Relaxed surfaces of BaTe3La3Sb (R3m)

Miller indices refer to the conventional cell with roughly a = 4.7 Å, c = 46.4 Å. A slab's termination, or an adsorbate's site, needn't be the most stable one. Unless it was free, the lattice is the bulk crystal's, which may come from another functional.

A (11-20) slab with La2Te4 beyond the crystal's formula (4 Ba, 14 La, 4 Sb and 16 Te atoms), relaxed in r2SCAN+rVV10:
38
Lattice="8.0569 0 0 2.6856 15.3535 0 0 0 27.4291" pbc="T T F"
Te 5.502 12.995 7.793
Te 2.544 9.533 7.96
La 8.075 11.325 8.194
Ba 3.817 0.001 9.966
La 4.068 11.358 10.098
Te 1.171 2.202 10.172
Sb 4.101 5.814 10.247
Te 6.76 9.468 10.244
Te 9.408 13.273 10.185
La 1.571 7.734 10.388
La 6.668 4.082 10.504
La 2.647 4.047 12.448
Ba 8.037 0.01 12.496
Te 5.292 2.077 12.488
Te 5.407 13.274 12.47
Sb 8.055 5.856 12.576
La 5.389 7.687 12.583
Te 2.756 9.616 12.563
La 8.107 11.392 12.592
La 1.36 7.687 14.846
La 4.079 11.392 14.837
Ba 4.008 0.01 14.933
Te 1.264 2.077 14.941
Sb 4.027 5.856 14.853
Te 6.784 9.616 14.866
La 6.675 4.047 14.981
Te 9.436 13.274 14.959
La 2.639 4.082 16.925
La 5.599 7.734 17.041
Sb 8.129 5.814 17.182
Te 2.731 9.468 17.185
Te 5.379 13.273 17.245
Te 5.199 2.202 17.257
La 8.097 11.358 17.331
Ba 7.846 0.001 17.463
La 4.047 11.325 19.235
Te 6.573 9.533 19.469
Te 9.531 12.995 19.636

A (11-20) slab with Ba2La6Te10 beyond the crystal's formula (5 Ba, 15 La, 3 Sb and 19 Te atoms), relaxed in r2SCAN+rVV10:
42
Lattice="8.0569 0 0 2.6856 15.3535 0 0 0 29.7549" pbc="T T F"
Te 5.551 12.936 7.859
Te 2.526 9.348 8.081
La 8.098 11.252 8.26
Ba 3.97 0.113 9.945
La 4.071 11.33 10.119
Te 1.498 2.311 10.171
Te 9.438 13.216 10.212
Te 6.697 9.426 10.33
La 9.358 7.756 10.517
Ba 8.056 0.191 12.326
Te 5.269 2.139 12.508
Te 5.387 13.269 12.452
La 2.566 3.941 12.565
Sb 7.98 5.813 12.562
Te 2.736 9.605 12.606
La 8.101 11.399 12.635
La 5.43 7.714 12.738
Ba 4.031 0.017 14.877
Te 1.273 2.136 14.877
La 6.61 4.033 14.877
Sb 3.962 5.785 14.877
La 1.349 7.638 14.877
Te 6.728 9.599 14.877
La 4.042 11.448 14.877
Te 9.498 13.383 14.877
La 5.43 7.714 17.017
Te 2.736 9.605 17.149
La 8.101 11.399 17.12
Te 5.269 2.139 17.247
La 2.566 3.941 17.19
Sb 7.98 5.813 17.193
Te 5.387 13.269 17.303
Ba 8.056 0.191 17.429
La 9.358 7.756 19.238
Te 6.697 9.426 19.425
Te 9.438 13.216 19.542
Te 1.498 2.311 19.584
La 4.071 11.33 19.636
Ba 3.97 0.113 19.81
La 8.098 11.252 21.495
Te 2.526 9.348 21.673
Te 5.551 12.936 21.896

A (11-20) slab with Ba2La2Te6 beyond the crystal's formula (6 Ba, 14 La, 4 Sb and 18 Te atoms), relaxed in r2SCAN+rVV10:
42
Lattice="8.0569 0 0 2.6856 15.3535 0 0 0 27.4291" pbc="T T F"
Ba 0.178 0.143 7.795
Te 5.611 2.1 7.828
Te 5.413 13.093 7.793
Te 2.473 9.609 7.949
La 7.968 11.302 8.263
Ba 4.015 0.098 9.999
Te 9.462 13.302 10.141
Te 1.26 2.145 10.229
La 6.502 3.906 10.208
La 4.044 11.338 10.171
Sb 4.014 5.843 10.294
Te 6.703 9.44 10.296
La 1.526 7.742 10.375
Te 5.319 2.111 12.542
La 2.627 4.056 12.504
Sb 8 5.787 12.453
Te 5.407 13.256 12.465
La 5.344 7.62 12.6
Te 2.722 9.588 12.595
La 8.101 11.413 12.583
Ba 10.735 15.338 12.564
La 9.372 7.62 14.829
Te 6.751 9.588 14.834
La 4.073 11.413 14.846
Te 1.291 2.111 14.887
La 6.656 4.056 14.925
Ba 6.707 15.338 14.865
Sb 3.972 5.787 14.976
Te 9.435 13.256 14.965
Sb 8.042 5.843 17.135
La 5.555 7.742 17.054
Te 2.674 9.44 17.134
Te 5.288 2.145 17.2
La 2.474 3.906 17.221
La 8.072 11.338 17.258
Te 5.433 13.302 17.288
Ba 8.044 0.098 17.43
La 3.94 11.302 19.166
Te 6.501 9.609 19.48
Ba 4.207 0.143 19.634
Te 1.583 2.1 19.601
Te 9.441 13.093 19.636

A (11-20) slab with La4Te6 beyond the crystal's formula (4 Ba, 16 La, 4 Sb and 18 Te atoms), relaxed in r2SCAN+rVV10:
42
Lattice="8.0569 0 0 2.6856 15.3535 0 0 0 27.4291" pbc="T T F"
Te 5.286 2.533 7.83
Te 5.505 12.941 7.782
Te 2.506 9.447 7.959
La 2.765 4.132 8.248
La 8.075 11.298 8.194
Ba 4.021 0.026 9.86
Te 1.293 2.17 10.137
La 4.07 11.338 10.077
Te 9.447 13.212 10.202
La 6.601 3.995 10.334
Sb 4.064 5.909 10.285
Te 6.719 9.469 10.27
La 1.416 7.719 10.408
Ba 0.011 0.003 12.504
Te 5.313 2.068 12.517
Te 2.748 9.592 12.546
Te 5.422 13.264 12.451
La 2.628 4.04 12.579
Sb 8.019 5.815 12.554
La 5.369 7.649 12.63
La 8.097 11.393 12.612
La 6.657 4.04 14.85
La 1.341 7.649 14.8
La 4.068 11.393 14.817
Ba 4.039 0.003 14.925
Te 1.284 2.068 14.912
Sb 3.99 5.815 14.875
Te 6.777 9.592 14.883
Te 9.451 13.264 14.978
La 5.444 7.719 17.021
La 2.572 3.995 17.095
Sb 8.092 5.909 17.144
Te 2.691 9.469 17.16
Te 5.419 13.212 17.228
Te 5.322 2.17 17.292
La 8.098 11.338 17.352
Ba 8.049 0.026 17.569
La 6.794 4.132 19.182
La 4.047 11.298 19.235
Te 6.534 9.447 19.47
Te 1.258 2.533 19.599
Te 9.534 12.941 19.647

A (11-20) slab with Ba4La4Te10 beyond the crystal's formula (7 Ba, 13 La, 3 Sb and 19 Te atoms), relaxed in r2SCAN+rVV10:
42
Lattice="8.0569 0 0 2.6856 15.3535 0 0 0 29.7549" pbc="T T F"
Ba 7.996 0.065 7.813
Te 5.141 13.252 7.898
Te 5.553 2.378 8.01
Ba 4.043 0.032 9.957
Te 1.341 2.157 10.246
La 4.149 11.485 10.183
Te 9.428 13.201 10.171
Te 6.569 9.49 10.308
La 6.799 3.851 10.374
La 8.099 11.288 12.41
Te 5.317 2.107 12.548
Sb 8.074 5.847 12.498
Te 2.733 9.526 12.487
Te 5.425 13.214 12.529
Ba 10.723 15.306 12.546
La 2.567 3.989 12.667
La 5.445 7.725 12.685
Te 1.303 2.106 14.877
La 6.659 4.102 14.877
Sb 3.993 5.829 14.877
La 1.339 7.611 14.877
Te 6.792 9.585 14.877
La 4.03 11.325 14.877
Te 9.366 13.131 14.877
Ba 6.717 15.338 14.877
La 2.567 3.989 17.088
La 5.445 7.725 17.07
Te 5.317 2.107 17.207
Te 5.425 13.214 17.226
Ba 10.723 15.306 17.209
Sb 8.074 5.847 17.257
Te 2.733 9.526 17.268
La 8.099 11.288 17.345
La 6.799 3.851 19.381
Te 6.569 9.49 19.447
Te 1.341 2.157 19.509
La 4.149 11.485 19.571
Te 9.428 13.201 19.584
Ba 4.043 0.032 19.798
Te 5.553 2.378 21.745
Ba 7.996 0.065 21.942
Te 5.141 13.252 21.857

A (11-20) slab with Te6 beyond the crystal's formula (8 Ba, 24 La, 8 Sb and 30 Te atoms), relaxed in r2SCAN+rVV10:
70
Lattice="8.0569 0 0 -2.6856 30.707 0 0 0 25.1033" pbc="T T F"
Ba 8.01 0.068 7.721
Te 5.551 12.951 7.785
Te -0.24 17.762 7.805
Te -0.18 28.629 7.785
Te 5.487 2.215 7.852
Sb 2.671 21.243 7.949
Te 2.585 9.516 7.977
Te 5.592 24.743 7.977
La 5.232 19.396 8.136
La 0.068 11.314 8.174
La 0.126 23.056 8.2
Ba 3.961 0.047 9.908
Ba -1.337 15.376 9.913
La -1.334 26.891 9.984
La 4.133 11.369 10.057
La 1.282 19.324 10.131
Te 1.224 2.163 10.168
La 6.503 3.845 10.211
Te 1.428 13.208 10.221
Te 3.967 17.458 10.212
La 4.033 23.044 10.197
Te 4.032 28.636 10.187
Sb 4.005 5.798 10.276
La 1.561 7.654 10.327
Te 6.784 9.438 10.253
Sb -1.365 21.197 10.271
Te 1.38 24.999 10.309
Ba 0.019 0.035 12.552
Te 5.255 2.032 12.552
La 2.601 3.972 12.552
Sb -0.014 5.794 12.552
La 5.377 7.501 12.552
Te 2.787 9.607 12.552
La 0.027 11.376 12.552
Te 5.416 13.211 12.552
Ba 2.7 15.361 12.552
Te -0.068 17.4 12.552
La 5.313 19.362 12.552
Sb 2.658 21.174 12.552
La 0.024 22.993 12.552
Te 5.412 25.013 12.552
La 2.763 26.904 12.552
Te 0.053 28.6 12.552
Sb 4.005 5.798 14.827
La 1.561 7.654 14.777
Sb -1.365 21.197 14.832
Te 1.38 24.999 14.795
Te 1.224 2.163 14.935
La 6.503 3.845 14.892
Te 6.784 9.438 14.85
Te 1.428 13.208 14.882
Te 3.967 17.458 14.891
La 4.033 23.044 14.907
Te 4.032 28.636 14.916
La 4.133 11.369 15.046
La 1.282 19.324 14.972
La -1.334 26.891 15.119
Ba 3.961 0.047 15.195
Ba -1.337 15.376 15.19
La 0.068 11.314 16.93
La 0.126 23.056 16.903
La 5.232 19.396 16.968
Te 2.585 9.516 17.126
Te 5.592 24.743 17.126
Sb 2.671 21.243 17.154
Te 5.487 2.215 17.252
Te 5.551 12.951 17.318
Te -0.24 17.762 17.298
Te -0.18 28.629 17.319
Ba 8.01 0.068 17.382

A (11-20) slab with La4Sb2Te4 beyond the crystal's formula (4 Ba, 16 La, 6 Sb and 16 Te atoms), relaxed in r2SCAN+rVV10:
42
Lattice="8.0569 0 0 2.6856 15.3535 0 0 0 27.4291" pbc="T T F"
Te 5.144 2.397 7.767
Sb 8.056 5.896 7.894
Te 2.942 9.485 7.966
La 2.556 4.052 8.151
La 5.486 7.677 8.229
Ba 4.182 0.053 9.943
La 6.689 3.991 10.101
Te 1.338 2.086 10.216
La 9.392 7.682 10.197
Te 9.439 13.166 10.239
Sb 4.003 5.82 10.287
Te 6.73 9.637 10.274
La 3.88 11.239 10.346
Te 5.434 13.268 12.425
Te 5.327 2.082 12.486
Sb 8.033 5.797 12.508
Ba 2.691 15.332 12.513
La 2.644 4.025 12.611
La 5.364 7.626 12.601
Te 2.673 9.506 12.601
La 8.109 11.408 12.579
La 6.672 4.025 14.818
La 1.335 7.626 14.829
Te 6.702 9.506 14.828
Te 1.298 2.082 14.943
Sb 4.004 5.797 14.921
La 4.081 11.408 14.85
Ba 6.719 15.332 14.916
Te 9.462 13.268 15.004
Sb 8.031 5.82 17.143
La 7.909 11.239 17.083
Te 5.366 2.086 17.213
La 5.363 7.682 17.232
Te 2.701 9.637 17.155
Te 5.41 13.166 17.19
La 2.661 3.991 17.328
Ba 0.154 0.053 17.486
La 1.458 7.677 19.2
La 6.585 4.052 19.278
Sb 4.028 5.896 19.535
Te 6.971 9.485 19.463
Te 1.115 2.397 19.662

A (11-20) slab with La4Te4 beyond the crystal's formula (4 Ba, 16 La, 4 Sb and 16 Te atoms), relaxed in r2SCAN+rVV10:
40
Lattice="8.0569 0 0 2.6856 15.3535 0 0 0 27.4291" pbc="T T F"
Te 5.581 12.916 7.778
Te 2.692 9.407 7.927
La 5.326 7.772 8.325
La 8.142 11.246 8.255
Ba 6.531 15.334 9.944
Te 1.209 2.214 10.136
Sb 4 5.773 10.188
La 4.09 11.382 10.156
Te 9.424 13.268 10.212
La 6.764 4.154 10.426
La 1.382 7.678 10.358
Te 6.745 9.547 10.405
Te 5.294 2.121 12.429
Ba 8.044 0.068 12.493
La 2.635 4.029 12.483
Te 2.695 9.593 12.542
Te 5.408 13.319 12.494
Sb 8.03 5.833 12.639
La 5.372 7.676 12.569
La 8.069 11.413 12.565
Sb 4.001 5.833 14.79
Ba 4.016 0.068 14.936
La 6.663 4.029 14.946
La 1.344 7.676 14.861
Te 6.724 9.593 14.887
La 4.041 11.413 14.864
Te 9.436 13.319 14.935
Te 1.265 2.121 15
La 2.735 4.154 17.003
Te 2.716 9.547 17.024
La 5.411 7.678 17.071
Sb 8.028 5.773 17.241
Te 5.395 13.268 17.217
Te 5.238 2.214 17.293
La 8.119 11.382 17.273
Ba 10.559 15.334 17.485
La 9.355 7.772 19.104
La 4.114 11.246 19.174
Te 6.721 9.407 19.502
Te 9.609 12.916 19.651

A (11-20) slab with Ba2La4Te6 beyond the crystal's formula (5 Ba, 13 La, 3 Sb and 15 Te atoms), relaxed in r2SCAN+rVV10:
36
Lattice="8.0569 0 0 2.6856 15.3535 0 0 0 25.1033" pbc="T T F"
Te 5.405 2.263 7.838
Te 5.383 13.183 7.814
Ba 0.014 0.002 7.9
Te 2.425 9.596 7.93
La 2.858 4.02 8.237
La 7.952 11.355 8.306
Ba 4.037 0.008 10.16
Te 1.332 2.111 10.175
Sb 4.104 5.885 10.193
Te 6.664 9.428 10.248
La 4.025 11.33 10.155
Te 9.46 13.295 10.228
La 6.681 4.005 10.315
La 1.406 7.679 10.32
Ba 0.044 0.035 12.552
Te 5.381 2.123 12.552
La 2.668 4.066 12.552
Sb 8.062 5.836 12.552
La 5.362 7.613 12.552
Te 2.709 9.541 12.552
La 8.064 11.367 12.552
Te 5.361 13.182 12.552
La 6.681 4.005 14.789
La 1.406 7.679 14.784
Ba 4.037 0.008 14.944
Te 1.332 2.111 14.929
Sb 4.104 5.885 14.911
Te 6.664 9.428 14.855
La 4.025 11.33 14.949
Te 9.46 13.295 14.875
La 7.952 11.355 16.797
La 2.858 4.02 16.867
Ba 0.014 0.002 17.204
Te 2.425 9.596 17.173
Te 5.405 2.263 17.265
Te 5.383 13.183 17.29

A (11-20) slab with Ba2La8Te10 beyond the crystal's formula (4 Ba, 14 La, 2 Sb and 16 Te atoms), relaxed in r2SCAN+rVV10:
36
Lattice="8.0569 0 0 2.6856 15.3535 0 0 0 27.4291" pbc="T T F"
Te 5.529 12.946 7.843
Te 2.558 9.424 8.026
La 8.111 11.295 8.281
Ba 6.523 15.326 10.017
Te 1.237 2.343 10.146
La 4.072 11.342 10.164
Te 9.444 13.299 10.207
Te 6.723 9.398 10.269
La 6.735 4.098 10.506
La 1.456 7.772 10.459
Ba 8.067 0.075 12.5
Te 5.308 2.135 12.458
Te 5.409 13.296 12.504
La 2.604 4.036 12.586
Sb 8.046 5.851 12.578
La 5.384 7.667 12.645
Te 2.735 9.599 12.604
La 8.095 11.401 12.587
La 6.632 4.036 14.843
La 1.356 7.667 14.784
Te 6.763 9.599 14.825
La 4.067 11.401 14.842
Ba 4.039 0.075 14.929
Sb 4.018 5.851 14.851
Te 9.437 13.296 14.925
Te 1.28 2.135 14.971
La 2.706 4.098 16.923
La 5.484 7.772 16.971
Te 2.695 9.398 17.16
Te 5.415 13.299 17.222
Te 5.266 2.343 17.283
La 8.101 11.342 17.265
Ba 10.551 15.326 17.412
La 4.082 11.295 19.148
Te 6.587 9.424 19.403
Te 9.558 12.946 19.587

A (11-20) slab with Ba4La8Te12 beyond the crystal's formula (6 Ba, 14 La, 2 Sb and 18 Te atoms), relaxed in r2SCAN+rVV10:
40
Lattice="8.0569 0 0 2.6856 15.3535 0 0 0 27.4291" pbc="T T F"
Te 5.41 13.106 7.835
Ba 0.167 0.136 7.86
Te 5.618 2.188 7.899
Te 2.461 9.529 7.975
La 7.963 11.278 8.35
Ba 4.039 0.08 10.051
Te 1.335 2.229 10.242
La 4.032 11.325 10.194
Te 9.473 13.316 10.169
La 6.659 3.845 10.284
Te 6.611 9.343 10.291
La 1.384 7.843 10.419
Sb 7.999 5.803 12.421
La 8.077 11.383 12.542
Te 5.398 13.247 12.491
Te 5.331 2.148 12.551
La 2.612 4.082 12.627
Te 2.721 9.582 12.616
Ba 2.697 15.347 12.579
La 5.357 7.629 12.702
La 9.386 7.629 14.727
La 6.64 4.082 14.802
Te 6.749 9.582 14.813
Ba 6.726 15.347 14.85
Te 1.303 2.148 14.878
La 4.049 11.383 14.887
Te 9.426 13.247 14.939
Sb 3.971 5.803 15.008
La 5.412 7.843 17.011
La 2.63 3.845 17.145
Te 2.583 9.343 17.138
Te 5.363 2.229 17.187
La 8.06 11.325 17.235
Te 5.445 13.316 17.26
Ba 8.067 0.08 17.378
La 3.934 11.278 19.079
Te 1.59 2.188 19.53
Te 6.489 9.529 19.454
Ba 4.195 0.136 19.569
Te 9.438 13.106 19.594

A (11-20) slab (5 Ba, 15 La, 5 Sb and 15 Te atoms), relaxed in r2SCAN+rVV10:
40
Lattice="8.0569 0 0 2.6856 15.3535 0 0 0 25.1033" pbc="T T F"
Ba 8.051 0.029 7.8
Te 5.252 2.185 7.765
Te 5.478 13.136 7.778
Sb 8.033 5.864 7.873
Te 2.708 9.545 7.922
La 2.614 4.088 8.15
La 5.406 7.662 8.272
La 8.1 11.311 8.267
Ba 4.038 0.015 10.111
Te 1.277 2.074 10.147
La 6.67 4.01 10.157
La 9.362 7.625 10.235
La 4.11 11.406 10.165
Te 9.501 13.316 10.178
Sb 3.986 5.804 10.298
Te 6.735 9.538 10.365
Ba 0.015 0.027 12.552
Te 5.334 2.111 12.552
La 2.611 3.981 12.552
Sb 8.007 5.764 12.552
La 5.361 7.622 12.552
Te 2.72 9.588 12.552
La 8.114 11.449 12.552
Te 5.413 13.272 12.552
Te 6.735 9.538 14.738
Sb 3.986 5.804 14.805
La 6.67 4.01 14.947
La 9.362 7.625 14.869
La 4.11 11.406 14.938
Te 9.501 13.316 14.926
Ba 4.038 0.015 14.993
Te 1.277 2.074 14.956
La 5.406 7.662 16.831
La 8.1 11.311 16.837
La 2.614 4.088 16.954
Sb 8.033 5.864 17.23
Te 2.708 9.545 17.181
Ba 8.051 0.029 17.303
Te 5.252 2.185 17.338
Te 5.478 13.136 17.325
